Relaxed point defects in MgCdO2 (R-3m)

Each is one defect in a periodic cell, named by the atoms that it adds and removes. Nearby atoms may have rearranged, and its site needn't be the most stable one. Unless it was free, the lattice is the bulk crystal's, which may come from another functional.

One interstitial H atom (Cd13HMg13O26), relaxed in r2SCAN with the lattice free:
53
Lattice="-4.7688 -4.5269 5.2598 -6.3584 1.8119 -5.2588 1.5913 -6.3397 -5.2601" pbc="T T T"
Cd -6.413 -5.41 -7.86
Cd -3.126 -5.406 -7.87
Cd -4.768 -2.709 -7.901
O -6.358 -7.225 -6.43
O -4.768 -4.512 -6.446
O -1.562 -4.533 -6.401
O -6.355 -1.699 -6.276
Mg -7.945 -6.323 -5.261
Mg -4.772 -6.319 -5.279
Mg -1.594 -6.328 -5.263
Mg -6.357 -3.573 -5.256
Mg -3.147 -3.639 -5.267
Mg -4.496 -0.943 -5.333
H -6.355 -0.638 -4.971
O -6.363 -0.002 -4.199
O -7.95 -8.166 -4.12
O -4.781 -8.137 -4.133
O 0.016 -5.451 -4.102
O -6.356 -5.404 -4.137
O -3.178 -5.422 -4.13
O -7.967 -2.666 -4.121
O -4.744 -2.68 -4.135
O -1.572 -2.721 -4.107
Cd -6.334 -7.24 -2.654
Cd -7.937 -4.511 -2.667
Cd -4.775 -4.53 -2.659
Cd -3.193 -7.232 -2.638
Cd -1.586 -4.513 -2.637
Cd -6.359 -1.835 -2.611
Cd -3.181 -1.799 -2.65
O -3.17 -9.05 -1.151
O -7.875 -6.369 -1.182
O -6.364 -3.631 -1.154
O -3.246 -3.64 -1.177
O -4.79 -0.891 -1.18
O -4.754 -6.347 -1.149
O -1.597 -6.297 -1.143
O -9.511 -3.639 -1.143
O -1.616 -0.918 -1.138
Mg -1.86 -2.746 -0.058
Mg -3.175 -10.817 -0.034
Mg -4.762 -8.147 -0.004
Mg -6.293 -5.437 -0.009
Mg -3.197 -5.449 -0.005
Mg -7.949 -2.705 -0.008
Mg -4.83 -2.711 -0.006
O -7.917 -4.518 1.135
O -4.767 -4.524 1.148
O -3.222 -1.796 1.136
O -3.172 -7.247 1.15
Cd -4.766 -6.338 2.649
Cd -6.346 -3.62 2.626
Cd -3.187 -3.625 2.634

One interstitial Li atom (Cd16LiMg16O32), relaxed in r2SCAN with the lattice free:
65
Lattice="-6.3097 -3.6429 -5.2805 0 -7.2858 5.2805 -6.3097 3.6429 5.2805" pbc="T T T"
Cd -6.3 -7.278 -2.635
Cd -7.873 -4.553 -2.635
Cd -4.726 -4.553 -2.635
Cd -9.468 -1.816 -2.623
O -7.892 -0.915 -1.151
O -4.707 -0.915 -1.151
O -6.3 -9.069 -1.14
O -7.877 -6.372 -1.147
O -4.722 -6.372 -1.147
O -9.424 -3.658 -1.14
O -3.175 -3.658 -1.14
O -6.3 -3.64 -1.147
O -11.083 -0.937 -1.115
O -1.516 -0.937 -1.115
Mg -7.889 -8.161 0.012
Mg -4.71 -8.161 0.012
Mg -9.432 -5.488 0.012
Mg -6.3 -5.461 0.009
Mg -3.167 -5.488 0.012
Mg -7.842 -2.735 0.012
Mg -4.757 -2.735 0.012
Mg -9.464 -0.003 0.006
Mg -3.135 -0.003 0.006
Mg -6.3 -10.683 0.099
Mg -10.821 -2.851 0.099
Mg -1.778 -2.851 0.099
O -6.3 -7.279 1.162
O -7.874 -4.553 1.162
O -4.725 -4.553 1.162
O -9.426 -1.824 1.175
O -6.3 -1.807 1.156
O -3.173 -1.824 1.175
Cd -7.877 -6.372 2.642
Cd -4.722 -6.372 2.642
Cd -6.3 -3.64 2.642
Cd -6.3 -9.083 2.674
Cd -11.037 -6.386 2.657
Cd -9.436 -3.651 2.674
Cd -3.163 -3.651 2.674
Cd -7.868 -0.897 2.657
Cd -4.731 -0.897 2.657
Cd -9.44 1.827 2.657
O -9.469 -5.471 4.13
O -6.3 -5.461 4.136
O -3.13 -5.471 4.13
O -7.876 -2.712 4.13
O -4.723 -2.712 4.13
O -6.3 0.062 4.165
Li -6.3 1.824 4.617
Mg -6.3 -7.309 5.243
Mg -7.9 -4.538 5.243
Mg -4.7 -4.538 5.243
Mg -6.3 -1.807 5.286
O -7.905 -6.388 6.397
O -4.694 -6.388 6.397
O -9.444 -3.646 6.436
O -6.3 -3.608 6.397
O -3.155 -3.646 6.436
O -6.3 1.824 6.432
O -11.023 -6.345 6.456
O -1.576 -6.345 6.456
O -7.896 -0.929 6.456
O -4.703 -0.929 6.456
Cd -6.3 -5.461 7.634
Cd -7.872 -2.743 7.937
